Relaxed structures from a DFT study of Ag on Ga's site in GaN (P63mc)

They can include metastable forms and reference structures, such as a clean host or a free molecule. Learned potentials proposed many of the starting structures, and made any amorphous part.

A periodic cell (1 Ag, 77 Ga and 78 N atoms, net moment 2 μB), relaxed in HSE06:
156
Lattice="11.1438 -2.7574 5.1846 -1.592 -8.2721 10.3692 6.3679 -5.5148 -10.3692" pbc="T T T"
N 7.965 -6.453 -8.409
Ga 6.368 -7.359 -7.771
N 9.552 -7.358 -5.821
N 12.725 -7.354 -5.824
N 6.368 -7.349 -5.823
N 4.766 -4.605 -5.805
Ga 6.375 -9.188 -5.193
Ga 4.773 -6.443 -5.175
Ga 7.962 -6.442 -5.176
Ga 11.137 -6.434 -5.184
N 6.386 -9.178 -3.252
N 9.554 -9.192 -3.23
N 12.735 -9.193 -3.232
N 15.915 -9.207 -3.226
N 4.776 -6.438 -3.226
N 7.965 -6.431 -3.228
N 11.143 -6.434 -3.231
N 3.183 -3.679 -3.228
N 6.368 -3.678 -3.234
Ga 4.776 -10.061 -2.608
Ga 7.958 -10.108 -2.595
Ga 11.143 -10.112 -2.593
Ga 14.32 -10.12 -2.592
Ga 9.552 -7.353 -2.591
Ga 12.73 -7.355 -2.592
Ga 15.89 -7.383 -2.571
Ga 6.373 -7.349 -2.587
Ga 4.778 -4.598 -2.593
Ga 7.962 -4.593 -2.595
N 6.514 -12.987 -0.683
N 4.773 -9.851 -0.722
N 7.958 -10.107 -0.639
N 11.144 -10.109 -0.639
N 14.325 -10.108 -0.643
N 12.736 -7.352 -0.639
N 3.158 -7.3 -0.639
N 6.396 -7.305 -0.638
N 9.558 -7.35 -0.637
N 4.786 -4.594 -0.64
N 7.971 -4.579 -0.642
N 11.148 -4.597 -0.643
N 3.202 -1.866 -0.638
Ag 4.783 -11.888 -0.022
Ga 7.985 -11.938 0.01
Ga 11.153 -11.946 0
Ga 14.324 -11.945 -0.01
Ga 9.552 -9.188 -0.002
Ga 12.735 -9.19 0
Ga 3.176 -9.142 -0.01
Ga 6.375 -9.147 -0.01
Ga 4.779 -6.432 -0.008
Ga 7.976 -6.412 0.001
Ga 11.146 -6.434 0
Ga 14.324 -6.434 0.006
Ga 3.193 -3.694 -0.001
Ga 6.373 -3.674 -0.002
Ga 1.604 -0.974 0.013
N 14.311 -11.935 1.931
N 9.556 -3.683 1.944
N 9.552 -14.708 1.954
N 7.963 -11.952 1.959
N 11.144 -11.948 1.954
N 3.181 -9.186 1.951
N 6.37 -9.188 1.951
N 9.548 -9.193 1.953
N 12.73 -9.187 1.951
N 1.586 -6.433 1.957
N 4.777 -6.436 1.951
N 7.964 -6.432 1.955
N 11.142 -6.435 1.953
N 3.188 -3.685 1.953
N 6.371 -3.676 1.954
N 4.777 -11.975 2.134
Ga 6.399 -12.899 2.614
Ga 9.559 -12.87 2.594
Ga 12.74 -12.863 2.589
Ga 4.775 -10.084 2.596
Ga 7.956 -10.11 2.592
Ga 11.142 -10.108 2.591
Ga 14.321 -10.105 2.596
Ga 9.551 -7.355 2.591
Ga 12.733 -7.352 2.594
Ga 3.183 -7.348 2.589
Ga 6.37 -7.35 2.589
Ga 1.593 -4.596 2.591
Ga 4.781 -4.6 2.591
Ga 7.963 -4.596 2.593
Ga 11.144 -4.599 2.59
Ga 3.193 -1.851 2.595
Ga 6.37 -1.838 2.59
N 14.184 -15.735 4.498
N 9.554 -12.868 4.548
N 12.738 -12.861 4.545
N 1.595 -10.113 4.545
N 7.956 -10.114 4.547
N 11.138 -10.108 4.546
N 3.184 -7.354 4.544
N 6.362 -7.362 4.544
N 9.548 -7.36 4.546
N 12.729 -7.342 4.547
N 1.597 -4.595 4.541
N 4.777 -4.598 4.545
N 7.946 -4.621 4.546
N 11.142 -4.608 4.546
N 6.379 -12.876 4.565
N 4.773 -10.11 4.553
Ga 12.711 -14.69 5.195
Ga 4.776 -11.955 5.178
Ga 7.965 -11.948 5.191
Ga 11.144 -11.945 5.184
Ga 3.181 -9.19 5.187
Ga 6.366 -9.197 5.186
Ga 9.547 -9.196 5.184
Ga 12.72 -9.173 5.186
Ga 7.951 -6.452 5.184
Ga 1.595 -6.432 5.178
Ga 4.775 -6.436 5.182
Ga 11.138 -6.442 5.186
Ga 3.186 -3.681 5.186
Ga 6.367 -3.681 5.183
Ga 9.543 -3.726 5.197
N 12.734 -14.708 7.142
N 7.964 -11.946 7.142
N 11.146 -11.949 7.139
N 3.182 -9.191 7.141
N 6.367 -9.195 7.139
N 9.551 -9.193 7.139
N 1.596 -6.431 7.132
N 4.775 -6.435 7.136
N 7.957 -6.442 7.138
N 11.142 -6.437 7.14
Ga 0.007 -7.36 7.749
Ga 9.555 -12.868 7.775
Ga 12.74 -12.866 7.776
Ga 1.593 -10.115 7.779
Ga 4.774 -10.114 7.775
Ga 7.961 -10.109 7.779
Ga 11.142 -10.111 7.778
Ga 3.184 -7.352 7.776
Ga 6.364 -7.357 7.773
Ga 9.551 -7.356 7.777
N 4.779 -10.109 9.729
N 7.966 -10.103 9.734
N 11.144 -10.11 9.734
N 3.199 -7.354 9.731
N 6.368 -7.353 9.723
N 9.554 -7.349 9.73
Ga 11.146 -11.953 10.362
Ga 7.968 -11.944 10.361
Ga 3.186 -9.195 10.367
Ga 6.367 -9.188 10.362
Ga 9.556 -9.184 10.372
N 11.144 -11.959 12.313
N 6.365 -9.186 12.316
N 9.554 -9.178 12.337
Ga 7.957 -10.113 12.93

The perfect supercell (78 Ga and 78 N atoms), relaxed in HSE06:
156
Lattice="11.1438 -2.7574 5.1846 -1.592 -8.2721 10.3692 6.3679 -5.5148 -10.3692" pbc="T T T"
N 7.96 -6.434 -8.415
Ga 6.368 -7.353 -7.777
N 6.368 -7.353 -5.823
N 9.552 -7.353 -5.823
N 12.736 -7.353 -5.823
N 4.776 -4.595 -5.823
Ga 6.368 -9.191 -5.185
Ga 4.776 -6.434 -5.185
Ga 7.96 -6.434 -5.185
Ga 11.144 -6.434 -5.185
N 6.368 -9.192 -3.231
N 9.552 -9.192 -3.231
N 12.735 -9.192 -3.231
N 15.919 -9.192 -3.231
N 4.776 -6.434 -3.231
N 7.96 -6.434 -3.231
N 11.143 -6.434 -3.231
N 3.184 -3.677 -3.231
N 6.368 -3.677 -3.231
Ga 4.776 -10.11 -2.593
Ga 7.96 -10.11 -2.593
Ga 11.144 -10.11 -2.593
Ga 14.328 -10.11 -2.593
Ga 6.368 -7.353 -2.593
Ga 9.552 -7.353 -2.593
Ga 12.736 -7.353 -2.593
Ga 15.92 -7.353 -2.593
Ga 4.776 -4.596 -2.593
Ga 7.96 -4.596 -2.593
N 6.368 -12.867 -0.638
N 4.776 -10.11 -0.638
N 7.96 -10.11 -0.638
N 11.144 -10.11 -0.638
N 14.328 -10.11 -0.638
N 3.184 -7.353 -0.638
N 6.368 -7.353 -0.638
N 9.552 -7.353 -0.638
N 12.736 -7.353 -0.638
N 4.776 -4.595 -0.638
N 7.96 -4.595 -0.638
N 11.144 -4.595 -0.638
N 3.184 -1.838 -0.638
Ga 4.776 -11.949 -0.001
Ga 7.96 -11.949 -0.001
Ga 11.144 -11.949 -0.001
Ga 14.328 -11.949 -0.001
Ga 3.184 -9.191 -0.001
Ga 6.368 -9.191 -0.001
Ga 9.552 -9.191 -0.001
Ga 12.736 -9.191 -0.001
Ga 4.776 -6.434 -0.001
Ga 7.96 -6.434 -0.001
Ga 11.144 -6.434 -0.001
Ga 14.328 -6.434 -0.001
Ga 3.184 -3.677 -0.001
Ga 6.368 -3.677 -0.001
Ga 9.552 -3.677 -0.001
Ga 1.592 -0.919 -0.001
N 9.552 -14.706 1.954
N 4.776 -11.949 1.954
N 7.96 -11.949 1.954
N 11.143 -11.949 1.954
N 14.327 -11.949 1.954
N 3.184 -9.192 1.954
N 6.368 -9.192 1.954
N 9.552 -9.192 1.954
N 12.735 -9.192 1.954
N 1.592 -6.434 1.954
N 4.776 -6.434 1.954
N 7.96 -6.434 1.954
N 11.143 -6.434 1.954
N 3.184 -3.677 1.954
N 6.368 -3.677 1.954
N 9.552 -3.677 1.954
Ga 6.368 -12.868 2.592
Ga 9.552 -12.868 2.592
Ga 12.736 -12.868 2.592
Ga 4.776 -10.11 2.592
Ga 7.96 -10.11 2.592
Ga 11.144 -10.11 2.592
Ga 14.328 -10.11 2.592
Ga 3.184 -7.353 2.592
Ga 6.368 -7.353 2.592
Ga 9.552 -7.353 2.592
Ga 12.736 -7.353 2.592
Ga 1.592 -4.596 2.592
Ga 4.776 -4.596 2.592
Ga 7.96 -4.596 2.592
Ga 11.144 -4.596 2.592
Ga 3.184 -1.838 2.592
Ga 6.368 -1.838 2.592
N 14.328 -15.625 4.546
N 6.368 -12.867 4.546
N 9.552 -12.867 4.546
N 12.736 -12.867 4.546
N 1.592 -10.11 4.546
N 4.776 -10.11 4.546
N 7.96 -10.11 4.546
N 11.144 -10.11 4.546
N 3.184 -7.353 4.546
N 6.368 -7.353 4.546
N 9.552 -7.353 4.546
N 12.736 -7.353 4.546
N 1.592 -4.595 4.546
N 4.776 -4.595 4.546
N 7.96 -4.595 4.546
N 11.144 -4.595 4.546
Ga 12.736 -14.706 5.184
Ga 4.776 -11.949 5.184
Ga 7.96 -11.949 5.184
Ga 11.144 -11.949 5.184
Ga 3.184 -9.191 5.184
Ga 6.368 -9.191 5.184
Ga 9.552 -9.191 5.184
Ga 12.736 -9.191 5.184
Ga 1.592 -6.434 5.184
Ga 4.776 -6.434 5.184
Ga 7.96 -6.434 5.184
Ga 11.144 -6.434 5.184
Ga 3.184 -3.677 5.184
Ga 6.368 -3.677 5.184
Ga 9.552 -3.677 5.184
N 12.735 -14.706 7.139
N 7.96 -11.949 7.139
N 11.143 -11.949 7.139
N 3.184 -9.192 7.139
N 6.368 -9.192 7.139
N 9.552 -9.192 7.139
N 1.592 -6.434 7.139
N 4.776 -6.434 7.139
N 7.96 -6.434 7.139
N 11.143 -6.434 7.139
Ga 9.552 -12.868 7.776
Ga 12.736 -12.868 7.776
Ga 1.592 -10.11 7.776
Ga 4.776 -10.11 7.776
Ga 7.96 -10.11 7.776
Ga 11.144 -10.11 7.776
Ga 0 -7.353 7.776
Ga 3.184 -7.353 7.776
Ga 6.368 -7.353 7.776
Ga 9.552 -7.353 7.776
N 4.776 -10.11 9.731
N 7.96 -10.11 9.731
N 11.144 -10.11 9.731
N 3.184 -7.353 9.731
N 6.368 -7.353 9.731
N 9.552 -7.353 9.731
Ga 11.144 -11.949 10.369
Ga 3.184 -9.191 10.369
Ga 6.368 -9.191 10.369
Ga 9.552 -9.191 10.369
N 11.143 -11.949 12.323
N 6.368 -9.192 12.323
N 9.552 -9.192 12.323
Ga 7.96 -10.11 12.961

A periodic cell (1 Ag, 77 Ga and 78 N atoms, charge +1, net moment 3 μB), relaxed in HSE06:
156
Lattice="11.1438 -2.7574 5.1846 -1.592 -8.2721 10.3692 6.3679 -5.5148 -10.3692" pbc="T T T"
N 7.961 -6.44 -8.413
Ga 6.367 -7.356 -7.77
N 9.547 -7.355 -5.824
N 12.715 -7.356 -5.827
N 6.367 -7.35 -5.822
N 4.769 -4.601 -5.807
Ga 6.376 -9.189 -5.196
Ga 4.774 -6.442 -5.177
Ga 7.959 -6.441 -5.177
Ga 11.128 -6.432 -5.183
N 6.379 -9.187 -3.242
N 9.554 -9.19 -3.231
N 12.736 -9.191 -3.232
N 15.917 -9.197 -3.229
N 4.776 -6.438 -3.226
N 7.961 -6.434 -3.228
N 11.14 -6.434 -3.232
N 3.183 -3.68 -3.227
N 6.367 -3.678 -3.232
Ga 4.777 -10.092 -2.651
Ga 7.965 -10.108 -2.599
Ga 11.144 -10.111 -2.594
Ga 14.319 -10.118 -2.591
Ga 9.551 -7.353 -2.592
Ga 12.723 -7.356 -2.589
Ga 15.875 -7.378 -2.564
Ga 6.371 -7.35 -2.594
Ga 4.777 -4.597 -2.593
Ga 7.959 -4.595 -2.595
N 6.53 -12.959 -0.702
N 4.777 -9.927 -0.701
N 7.967 -10.108 -0.639
N 11.147 -10.109 -0.64
N 14.327 -10.109 -0.64
N 9.554 -7.351 -0.638
N 12.735 -7.352 -0.638
N 3.177 -7.335 -0.64
N 6.378 -7.338 -0.64
N 4.782 -4.599 -0.64
N 7.961 -4.592 -0.642
N 11.145 -4.598 -0.643
N 3.197 -1.854 -0.64
Ag 4.775 -11.952 -0.002
Ga 8.016 -11.928 0.016
Ga 11.159 -11.944 0
Ga 14.325 -11.946 -0.012
Ga 6.414 -9.157 0.016
Ga 9.565 -9.184 0.001
Ga 12.737 -9.189 0
Ga 4.779 -6.431 0
Ga 7.971 -6.423 0
Ga 11.145 -6.434 0
Ga 14.321 -6.433 0.009
Ga 3.191 -3.691 0
Ga 6.37 -3.677 -0.002
Ga 9.554 -3.681 -0.014
Ga 1.603 -0.975 0.015
N 14.319 -11.944 1.943
N 9.552 -3.687 1.942
N 9.549 -14.705 1.952
N 7.966 -11.947 1.958
N 11.145 -11.946 1.954
N 3.18 -9.188 1.957
N 6.372 -9.189 1.958
N 9.551 -9.192 1.954
N 12.734 -9.19 1.953
N 1.589 -6.432 1.954
N 4.777 -6.436 1.953
N 7.962 -6.435 1.953
N 11.143 -6.436 1.954
N 3.186 -3.68 1.952
N 6.369 -3.677 1.953
N 4.775 -11.949 2.135
Ga 6.411 -12.893 2.62
Ga 9.562 -12.87 2.596
Ga 12.734 -12.866 2.587
Ga 4.776 -10.061 2.621
Ga 7.965 -10.108 2.603
Ga 11.144 -10.108 2.592
Ga 14.324 -10.105 2.589
Ga 9.553 -7.354 2.592
Ga 12.734 -7.353 2.592
Ga 3.182 -7.342 2.594
Ga 6.371 -7.344 2.596
Ga 1.593 -4.594 2.588
Ga 4.778 -4.597 2.591
Ga 7.957 -4.598 2.587
Ga 11.143 -4.6 2.586
Ga 3.191 -1.848 2.594
Ga 6.363 -1.84 2.586
N 14.165 -15.716 4.482
N 9.55 -12.867 4.548
N 12.731 -12.864 4.546
N 1.595 -10.113 4.548
N 11.142 -10.108 4.547
N 3.186 -7.354 4.544
N 6.365 -7.357 4.547
N 9.551 -7.355 4.547
N 12.734 -7.349 4.546
N 1.596 -4.593 4.54
N 4.775 -4.598 4.544
N 7.947 -4.611 4.543
N 11.143 -4.598 4.546
N 6.374 -12.871 4.562
N 4.775 -10.104 4.563
N 7.959 -10.11 4.552
Ga 12.68 -14.687 5.199
Ga 4.774 -11.95 5.186
Ga 7.964 -11.945 5.194
Ga 11.134 -11.941 5.186
Ga 14.284 -11.912 5.2
Ga 3.178 -9.187 5.192
Ga 6.371 -9.19 5.195
Ga 9.551 -9.191 5.188
Ga 12.725 -9.181 5.186
Ga 1.598 -6.43 5.172
Ga 4.776 -6.434 5.184
Ga 7.955 -6.448 5.186
Ga 11.141 -6.443 5.185
Ga 3.186 -3.678 5.184
Ga 6.361 -3.68 5.184
Ga 9.54 -3.73 5.198
N 12.728 -14.705 7.142
N 7.961 -11.947 7.143
N 11.145 -11.949 7.139
N 3.182 -9.19 7.142
N 6.368 -9.193 7.144
N 9.552 -9.191 7.141
N 1.602 -6.428 7.126
N 4.778 -6.433 7.136
N 7.96 -6.437 7.139
N 11.143 -6.432 7.139
Ga 0.018 -7.363 7.718
Ga 9.551 -12.869 7.775
Ga 12.732 -12.866 7.785
Ga 1.595 -10.116 7.774
Ga 4.775 -10.113 7.775
Ga 7.96 -10.11 7.778
Ga 11.143 -10.11 7.777
Ga 3.191 -7.352 7.773
Ga 6.367 -7.353 7.773
Ga 9.552 -7.354 7.776
N 4.776 -10.113 9.728
N 7.961 -10.109 9.735
N 11.146 -10.111 9.734
N 3.204 -7.355 9.728
N 6.371 -7.352 9.725
N 9.554 -7.351 9.734
Ga 11.143 -11.955 10.358
Ga 3.189 -9.194 10.368
Ga 6.363 -9.189 10.355
Ga 9.553 -9.191 10.355
N 11.144 -11.96 12.312
N 6.358 -9.186 12.311
N 9.552 -9.192 12.334
Ga 7.943 -10.12 12.903

A periodic cell (1 Ag, 77 Ga and 78 N atoms, charge -2), relaxed in HSE06:
156
Lattice="11.1438 -2.7574 5.1846 -1.592 -8.2721 10.3692 6.3679 -5.5148 -10.3692" pbc="T T T"
N 7.964 -6.441 -8.41
Ga 6.365 -7.338 -7.782
N 9.536 -7.36 -5.822
N 12.682 -7.35 -5.82
N 6.361 -7.348 -5.824
N 4.741 -4.617 -5.774
Ga 6.374 -9.186 -5.193
Ga 4.768 -6.443 -5.166
Ga 7.954 -6.441 -5.17
Ga 11.122 -6.434 -5.185
N 6.387 -9.186 -3.257
N 9.557 -9.19 -3.229
N 12.734 -9.191 -3.232
N 15.911 -9.196 -3.228
N 4.775 -6.448 -3.213
N 7.959 -6.44 -3.218
N 11.135 -6.434 -3.228
N 3.179 -3.677 -3.216
N 6.365 -3.679 -3.246
Ga 4.779 -10.097 -2.589
Ga 7.957 -10.113 -2.593
Ga 11.146 -10.111 -2.593
Ga 14.329 -10.11 -2.597
Ga 6.369 -7.367 -2.572
Ga 9.549 -7.354 -2.585
Ga 12.734 -7.351 -2.594
Ga 15.915 -7.355 -2.569
Ga 4.78 -4.6 -2.597
Ga 7.954 -4.593 -2.604
N 4.78 -9.837 -0.738
N 7.972 -10.107 -0.639
N 11.151 -10.105 -0.636
N 14.324 -10.113 -0.642
N 9.559 -7.35 -0.631
N 12.731 -7.351 -0.636
N 3.153 -7.313 -0.629
N 6.403 -7.316 -0.626
N 4.788 -4.607 -0.639
N 7.969 -4.582 -0.648
N 11.148 -4.599 -0.648
N 3.206 -1.883 -0.628
Ga 7.966 -11.962 -0.005
Ga 11.167 -11.946 0.006
Ga 14.332 -11.949 -0.007
Ga 3.195 -9.186 -0.007
Ga 6.363 -9.186 -0.003
Ga 9.55 -9.194 0.001
Ga 12.74 -9.189 0.003
Ga 4.781 -6.448 -0.008
Ga 7.972 -6.414 0.004
Ga 11.146 -6.432 0.004
Ga 14.321 -6.434 0.017
Ga 3.196 -3.695 -0.001
Ga 6.372 -3.676 -0.002
Ga 1.604 -0.915 -0.006
Ag 4.777 -11.948 0.063
N 14.314 -11.944 1.928
N 9.556 -3.691 1.925
N 9.55 -14.707 1.952
N 7.968 -11.952 1.962
N 11.148 -11.944 1.96
N 3.182 -9.183 1.958
N 6.37 -9.186 1.962
N 9.55 -9.192 1.958
N 12.735 -9.189 1.957
N 1.586 -6.429 1.957
N 4.778 -6.435 1.954
N 7.964 -6.429 1.959
N 11.143 -6.437 1.957
N 3.19 -3.684 1.956
N 6.372 -3.675 1.955
N 4.773 -11.95 2.294
Ga 6.368 -12.869 2.614
Ga 9.553 -12.868 2.59
Ga 12.744 -12.872 2.591
Ga 4.774 -10.11 2.616
Ga 7.95 -10.118 2.59
Ga 11.143 -10.11 2.594
Ga 14.325 -10.123 2.609
Ga 3.184 -7.354 2.587
Ga 6.371 -7.355 2.59
Ga 9.55 -7.353 2.593
Ga 12.734 -7.352 2.6
Ga 1.592 -4.59 2.587
Ga 4.783 -4.598 2.592
Ga 7.97 -4.588 2.603
Ga 11.143 -4.588 2.59
Ga 3.182 -1.839 2.588
Ga 6.373 -1.832 2.599
N 14.091 -15.758 4.443
N 9.553 -12.866 4.55
N 12.731 -12.865 4.544
N 1.595 -10.113 4.545
N 11.136 -10.11 4.549
N 6.362 -7.362 4.549
N 9.55 -7.359 4.549
N 3.181 -7.349 4.542
N 1.595 -4.591 4.534
N 4.774 -4.6 4.547
N 11.141 -4.598 4.542
N 6.397 -12.886 4.594
N 4.769 -10.078 4.595
N 7.955 -10.111 4.552
N 12.726 -7.345 4.553
N 7.938 -4.639 4.551
Ga 4.771 -11.952 5.133
Ga 12.73 -14.719 5.176
Ga 11.15 -11.954 5.181
Ga 7.965 -11.95 5.195
Ga 3.176 -9.182 5.2
Ga 6.363 -9.192 5.197
Ga 9.547 -9.194 5.182
Ga 12.722 -9.179 5.188
Ga 1.594 -6.427 5.176
Ga 4.774 -6.436 5.183
Ga 7.951 -6.448 5.184
Ga 11.138 -6.421 5.182
Ga 3.185 -3.679 5.184
Ga 6.373 -3.672 5.175
Ga 9.539 -3.668 5.176
N 12.724 -14.709 7.143
N 7.966 -11.944 7.149
N 11.147 -11.949 7.138
N 6.37 -9.191 7.15
N 9.553 -9.19 7.136
N 1.606 -6.422 7.111
N 4.777 -6.434 7.136
N 7.959 -6.44 7.14
N 11.142 -6.429 7.138
N 3.172 -9.185 7.153
Ga 9.555 -12.869 7.774
Ga 12.747 -12.875 7.771
Ga 1.58 -10.106 7.796
Ga 4.768 -10.117 7.767
Ga 7.962 -10.107 7.781
Ga 11.144 -10.112 7.775
Ga 0.013 -7.359 7.78
Ga 6.366 -7.352 7.776
Ga 9.554 -7.351 7.774
Ga 3.176 -7.345 7.793
N 0.24 -7.489 9.63
N 4.778 -10.115 9.722
N 7.966 -10.104 9.727
N 11.146 -10.111 9.724
N 6.382 -7.351 9.721
N 9.559 -7.351 9.723
N 3.24 -7.347 9.739
Ga 11.147 -11.953 10.362
Ga 7.967 -11.945 10.359
Ga 3.181 -9.189 10.361
Ga 6.364 -9.189 10.358
Ga 9.556 -9.188 10.378
N 11.141 -11.965 12.297
N 6.353 -9.181 12.294
N 9.554 -9.19 12.315
Ga 7.948 -10.115 12.961

A periodic cell (1 Ag, 77 Ga and 78 N atoms, charge -1, net moment 1 μB), relaxed in HSE06:
156
Lattice="11.1438 -2.7574 5.1846 -1.592 -8.2721 10.3692 6.3679 -5.5148 -10.3692" pbc="T T T"
N 7.958 -6.432 -8.416
Ga 6.368 -7.353 -7.78
N 6.371 -7.353 -5.83
N 9.554 -7.355 -5.826
N 12.73 -7.346 -5.811
N 4.784 -4.589 -5.821
Ga 6.371 -9.189 -5.184
Ga 9.548 -9.19 -5.181
Ga 4.783 -6.429 -5.188
Ga 7.962 -6.437 -5.188
Ga 11.138 -6.43 -5.18
N 6.368 -9.193 -3.231
N 9.552 -9.196 -3.229
N 12.734 -9.193 -3.238
N 15.921 -9.187 -3.229
N 4.778 -6.445 -3.246
N 7.961 -6.448 -3.246
N 11.141 -6.433 -3.227
N 3.172 -3.67 -3.247
N 6.37 -3.676 -3.208
Ga 4.776 -10.11 -2.593
Ga 7.959 -10.109 -2.59
Ga 11.145 -10.115 -2.593
Ga 14.327 -10.108 -2.596
Ga 9.549 -7.356 -2.583
Ga 12.732 -7.356 -2.595
Ga 15.921 -7.351 -2.587
Ga 6.368 -7.349 -2.593
Ga 4.757 -4.605 -2.583
Ga 7.982 -4.607 -2.582
N 4.556 -4.719 -0.697
N 8.181 -4.721 -0.698
N 6.36 -12.866 -0.638
N 4.773 -10.117 -0.638
N 7.952 -10.102 -0.637
N 11.156 -10.119 -0.64
N 14.339 -10.096 -0.644
N 3.157 -7.398 -0.636
N 6.365 -7.357 -0.64
N 9.579 -7.398 -0.636
N 12.742 -7.357 -0.643
N 11.201 -4.595 -0.637
N 3.177 -1.834 -0.638
Ga 4.771 -11.951 -0.001
Ga 11.149 -11.957 -0.008
Ga 7.945 -11.934 0.002
Ga 14.342 -11.929 0.002
Ga 6.362 -9.185 -0.002
Ga 9.563 -9.212 -0.001
Ga 12.741 -9.191 -0.001
Ga 4.752 -6.452 -0.007
Ga 7.981 -6.454 -0.008
Ga 11.146 -6.434 -0.008
Ga 14.328 -6.432 -0.005
Ga 3.152 -3.685 -0.007
Ag 6.367 -3.678 -0.002
Ga 1.591 -0.92 -0.003
N 11.14 -6.435 1.95
N 9.544 -14.697 1.955
N 11.145 -11.951 1.952
N 4.775 -11.949 1.953
N 7.952 -11.945 1.957
N 14.332 -11.947 1.955
N 3.184 -9.2 1.955
N 6.365 -9.191 1.954
N 9.555 -9.2 1.954
N 12.738 -9.192 1.954
N 1.59 -6.434 1.951
N 4.768 -6.445 1.955
N 7.962 -6.446 1.955
N 3.169 -3.676 1.956
N 9.563 -3.677 1.957
N 6.365 -3.68 2.143
Ga 6.365 -12.867 2.596
Ga 9.548 -12.863 2.588
Ga 12.74 -12.866 2.59
Ga 4.777 -10.113 2.595
Ga 7.959 -10.107 2.59
Ga 11.148 -10.114 2.592
Ga 14.332 -10.109 2.6
Ga 3.179 -7.359 2.588
Ga 9.553 -7.36 2.588
Ga 12.734 -7.35 2.596
Ga 6.365 -7.349 2.588
Ga 1.583 -4.596 2.59
Ga 4.745 -4.613 2.597
Ga 7.987 -4.613 2.595
Ga 11.151 -4.597 2.59
Ga 3.185 -1.84 2.588
Ga 6.366 -1.809 2.596
N 14.324 -15.626 4.547
N 6.367 -12.867 4.548
N 9.55 -12.868 4.542
N 12.726 -12.882 4.546
N 1.609 -10.11 4.539
N 4.783 -10.111 4.548
N 7.961 -10.109 4.539
N 11.138 -10.116 4.545
N 3.182 -7.353 4.543
N 6.362 -7.351 4.543
N 9.534 -7.357 4.544
N 12.68 -7.354 4.546
N 1.591 -4.594 4.545
N 11.139 -4.594 4.547
N 4.763 -4.604 4.559
N 7.967 -4.601 4.558
Ga 12.732 -14.712 5.188
Ga 11.142 -11.951 5.182
Ga 14.317 -11.969 5.185
Ga 4.78 -11.946 5.206
Ga 7.962 -11.945 5.18
Ga 3.19 -9.191 5.182
Ga 6.374 -9.189 5.181
Ga 9.551 -9.193 5.183
Ga 12.734 -9.192 5.176
Ga 1.595 -6.431 5.185
Ga 4.771 -6.44 5.191
Ga 7.952 -6.438 5.187
Ga 11.118 -6.434 5.184
Ga 6.364 -3.68 5.171
Ga 9.552 -3.675 5.186
N 12.735 -14.71 7.141
N 7.974 -11.942 7.122
N 11.148 -11.949 7.135
N 3.175 -9.184 7.124
N 6.383 -9.184 7.122
N 9.556 -9.189 7.138
N 1.59 -6.431 7.137
N 4.776 -6.44 7.143
N 7.96 -6.432 7.139
N 11.135 -6.432 7.139
Ga 9.554 -12.865 7.784
Ga 12.735 -12.87 7.776
Ga 1.598 -10.112 7.778
Ga 4.779 -10.086 7.787
Ga 7.96 -10.112 7.777
Ga 11.145 -10.111 7.775
Ga 0.001 -7.352 7.777
Ga 3.18 -7.355 7.786
Ga 6.371 -7.356 7.786
Ga 9.548 -7.353 7.779
N 7.972 -10.107 9.73
N 11.152 -10.107 9.73
N 4.779 -9.858 9.671
N 3.157 -7.309 9.734
N 6.4 -7.312 9.734
N 9.559 -7.349 9.733
Ga 7.992 -11.958 10.363
Ga 11.17 -11.947 10.371
Ga 3.178 -9.165 10.362
Ga 6.378 -9.166 10.363
Ga 9.555 -9.191 10.367
N 11.149 -11.945 12.326
N 6.374 -9.185 12.325
N 9.552 -9.191 12.323
Ga 7.958 -10.113 12.958
